Relaxed structures from a DFT study of randomly placed Si atoms on Ta sites in Ta (Im-3m); 12.0 per 100 lattice sites

They can include metastable forms, forms that only their symmetry keeps from distorting, and reference structures, such as a clean host or a free molecule. Many lattices were held, and may come from another functional. Learned potentials proposed many of the starting structures, and made any amorphous part.

A periodic cell (24 Si and 176 Ta atoms), relaxed in PBEsol with the lattice free:
200
Lattice="-3.2424 -6.4893 -13.0201 3.2438 -13.0031 6.5218 -14.4847 -1.6163 4.8529" pbc="T T T"
Ta -4.842 -8.082 -11.42
Ta -3.257 -9.794 -9.813
Ta -6.45 -9.723 -9.796
Ta -6.45 -6.461 -9.786
Ta -3.249 -6.486 -9.737
Ta -4.838 -11.452 -8.181
Ta -1.607 -11.437 -8.17
Si -1.734 -8.243 -8.205
Ta -14.602 -8.065 -8.164
Ta -11.369 -8.141 -8.174
Si -1.347 -14.735 -8.098
Ta -8.067 -11.364 -8.126
Ta -8.104 -8.163 -8.134
Ta -4.793 -8.142 -8.136
Ta -4.834 -4.824 -8.138
Ta -3.166 -16.135 -6.592
Ta -3.205 -13.118 -6.636
Ta -9.732 -13.009 -6.586
Si -9.799 -9.816 -6.629
Ta -6.456 -16.221 -6.5
Ta -6.448 -12.994 -6.499
Ta -12.887 -9.795 -6.515
Ta -6.407 -9.778 -6.525
Ta -3.148 -9.814 -6.529
Ta -16.131 -9.703 -6.487
Ta -12.975 -6.511 -6.515
Ta -9.701 -6.54 -6.528
Ta -6.433 -6.524 -6.539
Ta -3.135 -6.507 -6.536
Si -12.881 -12.966 -6.336
Ta -1.429 -14.552 -5.05
Ta -8.202 -17.8 -4.954
Ta -1.436 -8.156 -5.032
Ta -4.893 -17.834 -4.889
Ta -1.589 -17.803 -4.879
Ta -14.476 -14.657 -4.91
Ta -11.215 -14.65 -4.881
Ta -8.166 -14.697 -4.927
Ta -4.822 -14.616 -4.905
Ta -1.485 -11.461 -4.915
Ta -8.092 -11.369 -4.92
Ta -4.784 -11.392 -4.876
Ta -14.495 -11.313 -4.866
Ta -11.242 -11.346 -4.896
Ta -11.3 -8.161 -4.894
Ta -4.806 -8.174 -4.942
Ta -8.068 -8.138 -4.917
Ta -8.037 -4.892 -4.883
Ta -4.823 -4.866 -4.86
Ta -14.511 -8.162 -4.816
Ta -1.637 -4.863 -4.845
Si -3.151 -6.673 -3.502
Ta -12.864 -12.976 -3.353
Ta -9.741 -19.468 -3.301
Ta -12.855 -16.294 -3.307
Ta -6.469 -16.239 -3.272
Ta -3.196 -16.213 -3.292
Ta -0.017 -16.141 -3.266
Ta -9.657 -13.036 -3.268
Ta -6.405 -12.986 -3.255
Ta -3.089 -13 -3.306
Si 0.02 -13.036 -3.272
Ta -6.407 -9.756 -3.274
Ta -3.115 -9.713 -3.311
Ta -12.901 -6.494 -3.252
Ta -9.665 -6.48 -3.28
Ta -6.375 -6.53 -3.27
Ta -16.149 -6.374 -3.348
Ta -6.491 -19.489 -3.239
Ta -12.936 -9.703 -3.156
Ta -9.646 -9.735 -3.249
Ta -6.448 -3.276 -3.237
Ta -3.186 -3.202 -3.179
Si -9.698 -16.218 -3.06
Si -14.28 -14.475 -1.772
Ta -14.325 -18.057 -1.686
Ta -14.468 -11.483 -1.703
Ta -11.284 -11.36 -1.677
Si -14.635 -7.861 -1.738
Ta -14.381 -20.971 -1.607
Ta -11.361 -17.945 -1.641
Ta -8.089 -17.91 -1.62
Ta -4.847 -17.888 -1.623
Ta -11.355 -14.587 -1.643
Ta -8.014 -14.602 -1.597
Ta -4.771 -14.597 -1.62
Ta -1.535 -14.534 -1.57
Ta -8.045 -11.371 -1.635
Ta -1.481 -11.387 -1.614
Ta -4.738 -11.336 -1.638
Ta -11.253 -8.108 -1.62
Ta -8.013 -8.103 -1.614
Ta -4.706 -8.054 -1.639
Ta -1.604 -8.113 -1.631
Ta -1.731 -5.136 -1.622
Ta -4.715 -4.973 -1.633
Ta -14.532 -4.86 -1.648
Ta -11.268 -4.879 -1.648
Ta -8.012 -4.888 -1.607
Si -1.571 -1.389 -1.599
Si -12.911 -9.794 -0.2
Ta -12.919 -16.19 -0.064
Ta -9.664 -3.245 -0.063
Ta -9.693 -16.228 -0.041
Ta -6.429 -16.246 0.004
Ta -3.215 -16.237 0.011
Ta -12.878 -12.978 0.036
Ta -9.684 -12.975 0.009
Ta -6.415 -12.958 0.016
Ta -3.129 -12.97 0.029
Ta -9.689 -9.755 0.027
Ta 0.054 -9.756 0.011
Ta -6.443 -9.739 -0.01
Ta -3.173 -9.739 0.007
Ta -12.942 -6.504 -0.045
Ta -9.7 -6.51 0.03
Ta -6.409 -3.258 -0.005
Ta -3.151 -3.19 -0.046
Ta -0.046 -3.237 -0.028
Ta -0.002 -16.213 0.067
Ta -6.371 -6.518 0.058
Ta 0.003 -6.501 0.06
Si -12.821 -19.506 0.225
Si -3.233 -6.617 0.217
Si -0.054 -12.984 0.282
Ta -11.367 -4.803 1.54
Ta -8.053 -17.87 1.593
Ta -11.252 -17.816 1.618
Ta -11.304 -14.597 1.623
Ta -8.009 -14.637 1.635
Ta -14.36 -11.252 1.612
Ta -14.457 -8.158 1.572
Ta -11.426 -8.245 1.574
Ta -4.847 -8.215 1.641
Ta -1.643 -4.893 1.594
Ta -4.819 -4.813 1.599
Ta -8.073 -1.654 1.636
Ta -4.864 -1.605 1.618
Ta -4.777 -14.596 1.668
Ta -1.654 -14.639 1.737
Ta 1.619 -14.614 1.693
Ta -4.844 -11.383 1.661
Ta -11.379 -11.308 1.666
Ta -8.084 -11.338 1.67
Ta -1.637 -11.322 1.692
Ta 1.626 -11.339 1.67
Ta -1.567 -8.184 1.678
Ta -8.087 -8.064 1.691
Ta -14.572 -4.878 1.698
Ta -8.041 -4.932 1.653
Si -9.938 -6.448 2.985
Ta -9.672 -16.251 3.241
Ta -9.709 -12.982 3.243
Ta -12.911 -6.517 3.218
Si -6.256 -6.475 3.205
Ta -3.258 -6.492 3.161
Ta -9.704 -3.306 3.225
Ta -12.949 -3.214 3.244
Si -6.368 -16.272 3.269
Ta -12.959 -16.131 3.299
Ta -12.902 -13.094 3.311
Ta -6.396 -13.019 3.318
Ta -0.025 -12.938 3.267
Ta -9.803 -9.757 3.294
Ta -3.251 -9.79 3.281
Ta -6.486 -9.685 3.318
Ta 0.059 -9.67 3.333
Ta 0.076 -6.633 3.329
Ta -6.47 -3.309 3.299
Si -3.262 -12.916 3.377
Si -12.873 -9.631 3.425
Ta -8.219 -7.908 4.682
Ta -8.044 -14.65 4.825
Ta -4.758 -8.086 4.844
Si -1.808 -8.105 4.818
Ta -8.173 -5.037 4.765
Ta -4.775 -14.664 4.89
Ta -11.246 -14.56 4.932
Ta -1.601 -14.602 4.907
Ta -8.025 -11.375 4.883
Ta 1.662 -11.355 4.86
Ta -1.61 -11.325 4.913
Ta -11.209 -7.95 4.879
Ta -11.282 -4.876 4.887
Si -11.124 -11.549 5.034
Ta -4.939 -11.333 5.003
Si -6.587 -9.453 6.203
Ta -12.793 -9.762 6.369
Ta -9.592 -9.651 6.445
Ta -9.7 -16.241 6.493
Si -6.448 -13.174 6.451
Ta -3.254 -12.971 6.506
Ta 0.032 -12.917 6.542
Ta -12.853 -6.5 6.509
Ta -9.491 -12.997 6.56
Ta -11.162 -11.351 8.032
Ta -7.814 -11.211 7.984
Ta -8.001 -14.692 8.124
Ta -11.2 -14.564 8.138
Si -9.46 -12.886 9.466

A periodic cell (24 Si and 176 Ta atoms), relaxed in PBEsol with the lattice free:
200
Lattice="-0.0098 -6.444 -13.0411 -12.9839 -6.3959 3.2261 -6.5539 12.8821 -6.5219" pbc="T T T"
Si -8.067 4.8 -17.954
Ta -9.796 3.256 -16.365
Ta -6.587 -0.01 -16.28
Ta -16.255 0.134 -16.317
Ta -13.011 0.066 -16.342
Ta -9.82 0.076 -16.305
Ta -6.48 3.249 -16.27
Ta -13.067 3.319 -16.278
Ta -6.552 6.447 -16.297
Ta -4.967 -1.662 -14.7
Ta -14.663 -1.563 -14.679
Ta -11.435 -1.593 -14.669
Ta -17.927 -1.511 -14.717
Ta -17.917 1.662 -14.683
Ta -11.34 4.846 -14.664
Ta -8.099 4.76 -14.657
Ta -8.217 -1.6 -14.617
Ta -4.887 1.598 -14.646
Ta -14.6 1.663 -14.632
Ta -11.408 1.673 -14.644
Ta -8.163 1.663 -14.634
Ta -6.596 -3.307 -13.104
Ta -3.322 -3.274 -13.063
Si -16.33 -3.128 -13.103
Ta -16.278 3.32 -13.083
Ta -9.829 -3.306 -13.01
Ta -13.079 -3.226 -13.022
Ta -16.293 0.022 -13.044
Ta -13.029 0.028 -13.025
Ta -9.801 0.005 -13.014
Ta -6.556 -0.045 -13.018
Ta -3.322 -0.047 -13.014
Ta -6.467 3.209 -13.002
Ta -13.002 3.317 -12.988
Si -6.547 6.4 -13.036
Si -9.756 3.294 -12.949
Ta -9.582 6.262 -12.948
Ta -4.912 -4.953 -11.614
Ta -4.99 -7.988 -11.45
Ta -11.498 -5 -11.501
Ta -8.149 -4.906 -11.459
Ta -4.937 -1.711 -11.457
Ta -11.283 -8.151 -11.374
Ta -8.143 -8.052 -11.422
Ta -14.673 -8.027 -11.43
Ta -1.674 -4.859 -11.402
Ta -14.717 -4.796 -11.414
Ta -17.875 -1.592 -11.395
Ta -14.674 -1.595 -11.378
Ta -11.448 -1.57 -11.4
Ta -4.885 1.532 -11.355
Ta -14.657 1.647 -11.42
Ta -11.376 1.633 -11.417
Ta -8.16 1.574 -11.403
Ta -17.939 1.662 -11.447
Ta -4.875 4.829 -11.363
Ta -14.659 4.95 -11.384
Ta -8.111 8.079 -11.437
Ta -8.187 -1.746 -11.314
Ta -1.726 -1.621 -11.331
Ta -11.389 4.842 -11.325
Ta -8.058 4.772 -11.327
Si -10.041 -3.337 -10.087
Si -6.465 -3.345 -9.977
Ta -3.197 -6.53 -9.885
Ta -13.069 -9.623 -9.759
Ta -9.778 -6.458 -9.84
Ta -13.062 -6.448 -9.774
Ta -6.503 -0.082 -9.83
Ta -16.312 0.053 -9.82
Ta -9.744 3.202 -9.793
Ta -16.289 3.285 -9.827
Ta -13.001 6.519 -9.762
Ta -9.71 6.473 -9.818
Ta -6.506 9.754 -9.842
Ta -13.118 -3.212 -9.725
Ta -12.99 0.014 -9.738
Ta -9.695 -0.021 -9.733
Ta -6.491 3.159 -9.735
Ta -13.088 3.293 -9.74
Ta -6.507 6.45 -9.738
Si -9.614 -9.585 -9.564
Ta -6.427 -6.16 -9.631
Ta -3.63 -3.321 -9.595
Ta -16.205 -3.218 -9.604
Ta -3.365 -0.211 -9.637
Ta -8.367 -4.574 -8.37
Si -11.294 4.862 -8.384
Si -14.832 5.042 -8.272
Ta -11.408 -8.003 -8.158
Ta -1.664 -4.891 -8.17
Ta -11.355 -4.812 -8.207
Ta -11.239 -1.647 -8.171
Ta -14.666 1.627 -8.182
Ta -17.901 1.671 -8.185
Ta -11.372 1.679 -8.18
Ta -17.808 4.979 -8.207
Ta -8.151 8.122 -8.205
Ta -8.066 -7.879 -8.145
Si -14.763 -5.066 -8.056
Si -1.484 -1.574 -8.106
Si -14.739 -1.382 -8.133
Ta -4.962 1.482 -8.055
Ta -8.154 1.61 -8.127
Ta -4.939 4.803 -8.099
Ta -8.236 4.865 -8.106
Ta -11.318 7.942 -8.089
Ta -4.935 8.098 -8.146
Si -4.431 -5.285 -7.984
Si -5.042 -1.41 -7.973
Ta -7.815 -1.528 -7.945
Ta -6.169 -3.635 -7.258
Ta -13.113 -3.189 -6.7
Ta -3.307 -3.129 -6.665
Ta -12.976 3.429 -6.668
Ta -13.01 -6.427 -6.558
Ta -16.214 -3.24 -6.569
Ta -12.999 0.068 -6.576
Ta -3.305 3.164 -6.552
Ta -16.213 3.348 -6.575
Ta -12.909 6.309 -6.585
Ta -6.519 9.726 -6.552
Ta -13.053 -9.639 -6.533
Ta -6.45 -6.367 -6.531
Ta -9.741 -6.333 -6.521
Ta -9.665 -3.119 -6.468
Ta -9.751 0.043 -6.476
Ta -3.225 -0.045 -6.523
Ta -16.313 0.094 -6.499
Ta -9.938 3.38 -6.495
Ta -6.597 6.481 -6.493
Ta -16.231 6.642 -6.55
Ta -9.781 9.702 -6.54
Ta -6.615 3.195 -6.445
Si -9.586 6.645 -6.449
Si -6.719 0.286 -6.265
Ta -5.166 -1.725 -5.104
Ta -14.652 -4.865 -4.99
Ta -4.789 -4.845 -4.972
Ta -11.397 -4.735 -5.004
Ta -7.868 -4.513 -4.972
Ta -14.661 -1.569 -5.002
Ta -11.432 -1.555 -4.976
Ta -1.622 -1.592 -4.979
Ta -17.865 4.997 -4.962
Ta -11.382 -7.987 -4.921
Si -8.158 -1.537 -4.94
Ta -14.675 1.721 -4.945
Ta -11.42 1.712 -4.892
Ta -4.972 4.819 -4.878
Ta -8.246 4.881 -4.894
Ta -14.621 4.951 -4.912
Ta -11.406 8.1 -4.933
Ta -4.934 8.063 -4.881
Ta -14.614 8.165 -4.893
Ta -4.955 1.607 -4.82
Ta -8.287 1.735 -4.787
Ta -8.118 8.159 -4.839
Si -11.497 4.761 -4.686
Si -9.79 -3.245 -3.552
Ta -9.722 -6.218 -3.372
Ta -13.003 -3.167 -3.357
Ta -13.065 0.062 -3.386
Ta -12.983 -9.618 -3.303
Ta -12.942 -6.299 -3.294
Ta -3.3 -3.206 -3.34
Ta -9.816 -0.074 -3.301
Ta -6.597 -0.094 -3.349
Ta -16.295 0.05 -3.321
Ta -3.301 -0.034 -3.348
Ta -3.266 3.22 -3.284
Ta -16.308 3.312 -3.301
Ta -3.318 6.433 -3.258
Ta -13.124 3.226 -3.228
Ta -9.807 3.262 -3.208
Si -6.653 3.275 -3.236
Si -6.173 -3.382 -3.137
Ta -8.212 -1.835 -1.878
Si -11.598 -1.462 -1.766
Ta -14.595 -4.743 -1.678
Ta -8.092 -4.699 -1.75
Ta -11.255 -4.606 -1.682
Ta -14.658 -1.554 -1.7
Ta -4.887 -1.59 -1.682
Ta -1.634 -1.585 -1.696
Ta -8.204 1.517 -1.663
Ta -4.958 1.566 -1.721
Ta -1.623 1.611 -1.656
Ta -11.449 1.553 -1.626
Ta -14.725 1.654 -1.643
Si -6.666 -0.149 -0.207
Ta -12.945 -6.303 -0.082
Ta -6.497 -3.192 -0.08
Ta -12.947 -3.13 -0.071
Ta -9.787 -0.214 -0.125
Ta -3.186 -0.035 -0.066
Si -9.57 -3.218 -0.019
Ta -13.087 -0.024 -0.024
Ta -11.263 -4.609 1.627
Ta -12.963 -6.349 3.188

A periodic cell (24 Si and 176 Ta atoms), relaxed in PBEsol with the lattice free:
200
Lattice="-0.0186 -6.462 13.0455 -0.0166 -12.9359 -6.5284 16.1791 0.0261 -0.0098" pbc="T T T"
Si 3.243 -12.906 -6.416
Ta 6.573 -12.842 -6.412
Ta 14.667 -11.337 -4.964
Ta 1.579 -11.382 -4.854
Ta 11.237 -11.315 -4.892
Si 8.235 -11.234 -4.935
Ta 4.811 -11.315 -4.849
Ta 12.951 -12.892 -3.31
Ta 3.231 -9.7 -3.278
Ta 6.512 -9.709 -3.255
Ta 12.934 -9.705 -3.311
Ta 16.156 -9.665 -3.285
Ta 9.689 -9.645 -3.287
Ta 3.182 -6.498 -3.281
Ta 3.227 -12.944 -3.234
Ta 6.526 -12.921 -3.231
Ta 9.67 -12.914 -3.25
Si 0.003 -12.937 -3.111
Ta 1.65 -4.695 -1.804
Ta 14.521 -14.55 -1.654
Ta 11.319 -11.266 -1.657
Ta 14.541 -11.254 -1.656
Ta 1.624 -8.068 -1.679
Ta 11.321 -8.028 -1.664
Ta 8.061 -4.821 -1.655
Ta 11.307 -4.792 -1.655
Ta 14.547 -4.823 -1.671
Ta 1.613 -14.597 -1.598
Ta 4.844 -14.598 -1.573
Ta 8.123 -14.555 -1.553
Ta 11.351 -14.555 -1.62
Ta 1.649 -11.327 -1.625
Ta 4.841 -11.317 -1.615
Ta 8.1 -11.285 -1.6
Ta 4.853 -8.073 -1.61
Ta 14.572 -8.062 -1.646
Ta 8.076 -8.04 -1.633
Ta 4.82 -4.805 -1.613
Ta -0.022 -12.929 -0.073
Ta 0.012 -6.393 -0.051
Ta 0.013 -3.159 -0.053
Ta 3.193 -3.059 -0.096
Ta 3.24 -12.95 0.04
Ta 6.461 -12.959 0.046
Ta 9.76 -12.867 -0.018
Ta 12.891 -12.832 -0.046
Ta 0.05 -9.716 -0.047
Ta 6.451 -9.72 0.046
Ta 9.695 -9.669 0.013
Ta 12.916 -9.595 0.039
Ta 6.459 -6.454 0.025
Ta 3.192 -6.418 -0.022
Ta 9.71 -6.435 0.012
Ta 12.964 -6.431 -0.025
Ta 9.725 -3.18 -0.002
Ta 12.983 -3.185 -0.029
Ta 6.477 -16.196 0.081
Ta 3.227 -9.698 0.064
Ta 6.476 -3.203 0.063
Ta 14.463 -14.503 1.349
Si 8.217 -14.479 1.419
Si 14.7 -8.114 1.455
Ta 1.564 -14.59 1.619
Ta 11.34 -14.485 1.612
Ta 14.529 -11.299 1.581
Ta 11.321 -8.003 1.642
Ta 1.606 -4.766 1.585
Ta 4.852 -4.803 1.627
Ta 11.334 -4.848 1.64
Ta 14.538 -4.758 1.584
Ta 11.376 -1.578 1.601
Ta 14.662 -1.486 1.592
Ta 4.895 -14.604 1.659
Ta 1.549 -11.373 1.681
Ta 4.834 -11.38 1.693
Ta 8.093 -11.371 1.697
Ta 11.334 -11.227 1.679
Ta 1.538 -8.059 1.65
Ta 4.839 -8.095 1.656
Ta 8.082 -8.078 1.695
Ta 8.09 -4.847 1.657
Ta 4.841 -1.592 1.667
Ta 8.128 -1.602 1.654
Ta 1.602 -1.542 1.663
Si 15.98 -16 2.976
Si 12.967 -12.925 3.114
Ta 16.06 -6.391 3.128
Si 6.316 -16.352 3.228
Ta 13.027 -16.011 3.186
Ta 15.958 -13.081 3.195
Ta 16.095 -9.638 3.247
Ta 12.949 -9.451 3.248
Ta 3.235 -6.456 3.219
Si 12.974 -6.386 3.204
Ta 16.165 -3.203 3.243
Ta 3.275 -16.245 3.257
Ta 9.696 -15.857 3.314
Ta 6.574 -13.077 3.291
Ta 3.222 -13.048 3.269
Ta 3.102 -9.754 3.326
Ta 6.442 -9.745 3.298
Ta 9.749 -9.711 3.311
Ta 6.436 -6.494 3.312
Ta 9.712 -6.49 3.319
Ta 3.219 -3.24 3.285
Ta 6.498 -3.228 3.324
Ta 9.726 -3.222 3.289
Ta 12.95 -3.215 3.252
Ta 9.66 -12.988 3.354
Si 1.378 -17.473 4.6
Si 1.39 -11.518 4.555
Si 1.497 -7.903 4.696
Ta 11.3 -17.673 4.781
Ta 14.595 -17.575 4.809
Ta 4.882 -14.664 4.835
Ta 1.531 -14.629 4.81
Ta 14.523 -11.285 4.789
Ta 14.565 -7.981 4.846
Ta 11.327 -4.855 4.838
Ta 8.107 -17.627 4.875
Ta 11.592 -14.509 4.898
Ta 4.764 -11.413 4.903
Ta 11.35 -11.348 4.864
Ta 4.767 -8.142 4.906
Ta 1.569 -4.927 4.894
Ta 4.824 -4.905 4.941
Ta 14.511 -4.861 4.897
Ta 4.863 -17.843 4.975
Ta 8.067 -11.409 4.981
Ta 8.087 -8.133 4.95
Si 11.156 -8.115 5.048
Ta 8.109 -4.856 4.963
Si 14.506 -14.571 5.108
Si 7.985 -14.538 5.096
Ta 2.961 -9.908 6.31
Ta 12.946 -19.268 6.441
Ta 9.754 -16.065 6.434
Si 3.308 -13.167 6.411
Ta 0.031 -12.902 6.433
Ta 0.133 -9.78 6.403
Ta 12.948 -9.623 6.418
Ta 9.705 -19.342 6.469
Ta 3.176 -16.261 6.46
Ta 6.313 -12.975 6.533
Ta 12.959 -12.847 6.527
Ta 6.321 -9.764 6.533
Ta 3.132 -6.621 6.545
Ta 9.725 -6.376 6.549
Ta -0.001 -3.284 6.517
Si 12.883 -3.27 6.456
Ta 0.032 -16.174 6.551
Ta 6.443 -16.165 6.601
Si 9.835 -12.869 6.564
Ta 9.647 -9.748 6.574
Ta -0.013 -6.541 6.552
Ta 6.46 -6.489 6.563
Ta 12.852 -6.441 6.562
Ta 3.242 -3.323 6.589
Ta 9.801 -3.291 6.598
Si 12.823 -16.341 6.667
Ta 14.558 -11.321 8.04
Ta 14.515 -14.559 8.066
Ta 1.602 -14.534 8.06
Ta 8.09 -14.49 8.059
Ta 11.331 -14.511 8.09
Ta 7.993 -11.31 8.144
Ta 4.516 -11.243 8.146
Ta 14.516 -8.032 8.066
Ta 14.529 -4.762 8.108
Ta 4.802 -14.578 8.155
Si 1.547 -11.305 8.236
Ta 11.317 -11.247 8.152
Ta 4.754 -8.108 8.193
Ta 8.03 -8.067 8.178
Ta 11.26 -8.026 8.154
Ta 4.808 -4.966 8.184
Ta 1.591 -4.907 8.218
Ta 1.647 -8.283 8.304
Ta 8.155 -4.773 8.282
Si 11.218 -4.803 8.356
Ta -0.006 -12.919 9.72
Ta 6.353 -12.896 9.741
Ta 9.66 -12.893 9.733
Ta 12.945 -12.911 9.735
Ta 15.98 -9.726 9.653
Ta 12.936 -9.609 9.741
Ta 12.969 -6.328 9.727
Ta 6.38 -9.662 9.805
Ta 9.679 -9.624 9.787
Ta 0.013 -6.51 9.756
Ta 6.512 -6.389 9.841
Si 9.56 -6.546 9.915
Ta 3.078 -6.525 10.025
Si 3.472 -9.455 10.054
Si 1.353 -8.323 11.18
Ta 11.358 -7.978 11.391
Ta 14.565 -7.995 11.384
Ta 8.028 -8.065 11.477
Ta 4.961 -7.921 11.545
Ta 0.224 -6.378 12.742
